Relaxed surfaces of HfV5O14 (Pca21)

Miller indices refer to the conventional cell with roughly a = 8.7 Å, b = 17.4 Å, c = 8.7 Å. A slab's termination, or an adsorbate's site, needn't be the most stable one. Unless it was free, the lattice is the bulk crystal's, which may come from another functional.

A (010) slab with H2O added as an adsorbate (H2Hf4O57V20), relaxed in r2SCAN+U with the first 22 atoms held:
83
Lattice="8.6755 0 0 0 8.6841 0 0 0 33.2648" pbc="T T F"
O 3.677 0.598 6.437
O 0.645 4.944 6.435
V 3.461 1.23 7.863
O 3.986 2.902 7.869
V 0.865 5.569 7.863
O 0.357 7.245 7.876
O 1.805 1.047 8.363
O 2.522 5.38 8.359
Hf 0.249 0.074 9.134
O 4.468 0.318 9.082
Hf 4.077 4.409 9.134
O 8.528 4.657 9.08
O 8.062 1.934 9.482
O 4.935 6.276 9.473
O 6.003 3.753 9.698
O 6.995 8.088 9.677
V 7.636 3.494 9.971
V 5.365 7.834 9.962
O 3.235 3.66 10.719
O 1.081 8.012 10.726
O 7.994 3.697 11.67
O 5.021 8.038 11.666
V 3.238 3.134 12.373
V 1.105 7.476 12.378
O 3.774 1.559 12.516
O 0.588 5.892 12.51
O 1.682 3.274 12.938
O 2.664 7.638 12.928
O 4.307 4.237 13.247
V 8.647 4.173 13.293
V 4.379 8.525 13.299
O 0.039 8.564 13.274
O 6.077 0.651 13.799
O 6.951 5.002 13.787
O 8.07 2.513 14.098
O 4.958 6.853 14.085
V 5.362 5.236 14.246
V 7.665 0.891 14.271
O 3.633 0.389 14.896
O 0.723 4.752 14.883
O 7.917 0.401 15.895
O 5.109 4.745 15.875
V 3.333 0.9 16.514
V 1.009 5.244 16.498
O 3.731 2.525 16.654
O 0.575 6.855 16.678
O 1.729 0.65 16.936
O 2.618 5.033 16.912
V 4.31 4.214 17.437
O 8.662 4.229 17.525
V 0.026 8.527 17.48
O 4.364 8.61 17.564
O 6.016 3.316 17.877
O 6.991 7.677 17.915
O 4.897 5.914 18.25
O 8.105 1.567 18.251
V 7.583 3.144 18.405
V 5.421 7.498 18.455
O 3.58 3.705 19.035
O 0.729 8.052 19.088
O 7.631 3.639 20.072
O 5.375 7.969 20.112
V 3.372 3.472 20.735
V 1.066 7.786 20.781
O 2.69 8.015 21.099
O 3.849 1.912 21.157
O 1.767 3.719 21.179
O 0.617 6.219 21.233
O 4.361 4.625 21.548
O 0.176 0.249 21.699
Hf 8.498 4.348 21.652
Hf 4.57 0.046 21.769
O 6.206 0.976 22.45
O 6.968 5.288 22.521
V 7.866 1.155 22.927
O 8.395 2.819 22.914
V 5.277 5.444 22.881
O 4.776 7.111 22.933
O 3.496 0.731 23.685
H 3.568 1.643 23.988
O 4.922 4.715 24.245
H 3.659 0.156 24.442
O 8.097 0.528 24.36

A (010) slab with NH3 added as an adsorbate (H3Hf4NO56V20), relaxed in r2SCAN+U with the first 22 atoms held:
84
Lattice="8.6755 0 0 0 8.6841 0 0 0 33.2648" pbc="T T F"
O 3.677 0.598 6.437
O 0.645 4.944 6.435
V 3.461 1.23 7.863
O 3.986 2.902 7.869
V 0.865 5.569 7.863
O 0.357 7.245 7.876
O 1.805 1.047 8.363
O 2.522 5.38 8.359
Hf 0.249 0.074 9.134
O 4.468 0.318 9.082
Hf 4.077 4.409 9.134
O 8.528 4.657 9.08
O 8.062 1.934 9.482
O 4.935 6.276 9.473
O 6.003 3.753 9.698
O 6.995 8.088 9.677
V 7.636 3.494 9.971
V 5.365 7.834 9.962
O 3.235 3.66 10.719
O 1.081 8.012 10.726
O 7.994 3.697 11.67
O 5.021 8.038 11.666
V 3.218 3.138 12.376
V 1.092 7.485 12.373
O 3.72 1.548 12.5
O 0.56 5.909 12.53
O 2.648 7.636 12.942
O 1.67 3.315 12.952
O 0.023 8.597 13.226
O 4.296 4.22 13.263
V 8.63 4.21 13.32
V 4.352 8.519 13.277
O 6.049 0.676 13.737
O 6.915 5.023 13.78
O 8.027 2.525 14.077
O 4.919 6.86 14.102
V 7.63 0.912 14.204
V 5.332 5.239 14.267
O 3.645 0.43 14.881
O 0.636 4.729 14.938
O 7.866 0.389 15.835
O 5.099 4.734 15.893
V 3.332 0.919 16.49
V 0.99 5.259 16.56
O 3.818 2.509 16.695
O 0.638 6.9 16.684
O 1.7 0.745 16.839
O 2.597 4.983 16.922
V 0.011 8.622 17.375
V 4.338 4.194 17.495
O 4.313 8.567 17.539
O 8.66 4.349 17.683
O 7 7.702 17.876
O 6.023 3.426 18.033
O 8.105 1.615 18.164
O 4.901 5.924 18.228
V 5.43 7.498 18.389
V 7.611 3.183 18.542
O 0.789 8.213 19.015
O 3.558 3.716 19.081
O 5.374 7.949 20.067
O 7.72 3.461 20.214
V 0.915 7.772 20.648
V 3.285 3.385 20.766
O 0.367 6.19 20.796
O 3.709 1.787 21.166
O 1.684 3.624 21.157
O 2.52 7.924 21.152
O 8.589 0.158 21.595
Hf 4.422 8.592 21.617
O 4.222 4.496 21.69
Hf 8.551 4.513 21.846
O 5.965 0.867 22.514
O 6.847 5.292 22.515
V 7.627 0.914 22.893
V 5.163 5.426 22.931
O 4.61 7.081 22.89
O 8.182 2.647 23.051
N 0.893 4.908 23.607
H 8.653 3.019 23.824
H 1.869 4.731 23.814
O 7.897 0.168 24.252
H 0.521 5.493 24.345
O 4.889 4.799 24.356
